Relaxed structures: Al0.125Ga0.875As/Al0.625Ga0.375As on Al0.375Ga0.625As(001)

Each layer is strained to the substrate's lattice, and an alloy is one quasirandom cell.

Bulk Al0.625Ga0.375As, strained in its (001) plane (Al0.625Ga0.375As), relaxed in r2SCAN+rVV10:
{"group": "Pm", "cell": {"a": 7.999, "b": 7.999, "c": 11.328, "beta": 90.0}, "sites": [["Al", "1a", 0.0003, 0, 0.5626], ["Al", "1a", 0.5005, 0, 0.0627], ["Al", "1a", 0.9996, 0, 0.0623], ["Al", "1b", 0.9996, 0.5, 0.0621], ["Al", "2c", 0.25, 0.2501, 0.8121], ["Al", "2c", 0.2501, 0.2501, 0.3127], ["Al", "2c", 0.7499, 0.2501, 0.3127], ["As", "1a", 0.25, 0, 0.6877], ["As", "1a", 0.25, 0, 0.1875], ["As", "1a", 0.7501, 0, 0.1878], ["As", "1a", 0.7502, 0, 0.6875], ["As", "1b", 0.2498, 0.5, 0.1874], ["As", "1b", 0.25, 0.5, 0.6876], ["As", "1b", 0.7499, 0.5, 0.6875], ["As", "1b", 0.7501, 0.5, 0.1877], ["As", "2c", 0.0003, 0.25, 0.9373], ["As", "2c", 0.4996, 0.2498, 0.9374], ["As", "2c", 0.5001, 0.25, 0.4375], ["As", "2c", 0.9999, 0.2499, 0.4374], ["Ga", "1a", 0.5, 0, 0.5628], ["Ga", "1b", 0.0001, 0.5, 0.5626], ["Ga", "1b", 0.4999, 0.5, 0.5627], ["Ga", "1b", 0.5003, 0.5, 0.0623], ["Ga", "2c", 0.7497, 0.2501, 0.8125]]}

A superlattice of the two layers (21 Al, 48 As and 27 Ga atoms), relaxed in r2SCAN:
96
Lattice="7.9988 0 0 0 7.9988 0 0 0 33.9316" pbc="T T T"
Ga 0 4.001 0.701
Ga 3.999 4.001 0.702
Ga 3.999 7.998 0.704
Al 7.998 7.997 0.7
As 1.997 0 2.115
As 6.001 0.002 2.115
As 2 3.999 2.117
As 5.999 3.997 2.117
Ga 2.001 1.999 3.531
Al 5.997 1.998 3.528
Ga 2.001 6 3.529
Ga 5.998 5.999 3.527
As 4.001 2.001 4.941
As 7.996 2 4.939
As 0 5.999 4.94
As 4 5.998 4.942
Ga 0.002 0 6.354
Ga 3.998 0 6.354
Ga 0.001 3.999 6.354
Ga 3.998 3.999 6.354
As 5.999 0 7.765
As 2.001 4 7.765
As 5.998 3.999 7.763
As 2 7.998 7.766
Ga 2 2.001 9.176
Ga 5.999 2.001 9.176
Ga 2 5.997 9.176
Ga 5.999 5.997 9.176
As 0 1.997 10.589
As 3.999 2 10.589
As 0.001 6.001 10.588
As 3.998 5.999 10.587
Ga 0 4.001 11.996
Ga 4 4.001 12
Ga 3.999 7.997 12.001
Al 7.997 7.997 12
As 1.998 0 13.412
As 6 0.002 13.412
As 1.999 3.999 13.411
As 5.999 3.997 13.411
Ga 2.001 2.001 14.827
Al 5.998 2 14.824
Ga 2.001 5.998 14.825
Ga 5.998 5.997 14.822
As 4.002 1.998 16.239
As 7.996 1.999 16.239
As 0 5.999 16.241
As 4 6.002 16.241
Al 0.001 3.999 17.649
Al 0.001 0.001 17.652
Al 3.998 0.001 17.657
Ga 3.998 4 17.65
As 6 0 19.068
As 1.998 4 19.069
As 6.001 4 19.067
As 1.999 7.998 19.07
Al 2 2.001 20.483
Al 5.999 2.001 20.482
Al 2 5.998 20.484
Al 5.999 5.998 20.482
As 4 2 21.895
As 7.998 1.999 21.894
As 4.001 5.999 21.895
As 7.998 6.001 21.895
Al 0.003 0 23.311
Ga 4.001 0 23.316
Ga 0 3.999 23.313
Ga 4 4 23.313
As 1.999 0 24.728
As 6.002 0 24.727
As 2 4 24.729
As 5.999 3.999 24.728
Al 2 2 26.137
Ga 5.997 2 26.144
Al 2 5.999 26.137
Ga 5.997 5.999 26.144
As 0.004 1.999 27.557
As 3.996 1.998 27.557
As 0.004 6 27.557
As 3.996 6.001 27.557
Al 4.003 0 28.976
Al 7.996 0 28.971
Ga 4.002 3.999 28.971
Al 7.996 3.999 28.967
As 1.999 0 30.387
As 6.001 0 30.391
As 1.997 3.999 30.387
As 6.001 3.999 30.39
Al 2 2.001 31.803
Al 5.999 2.001 31.804
Al 2 5.998 31.801
Al 5.999 5.998 31.804
As 0 1.998 33.216
As 3.999 2 33.216
As 0.002 6 33.214
As 3.998 5.999 33.214
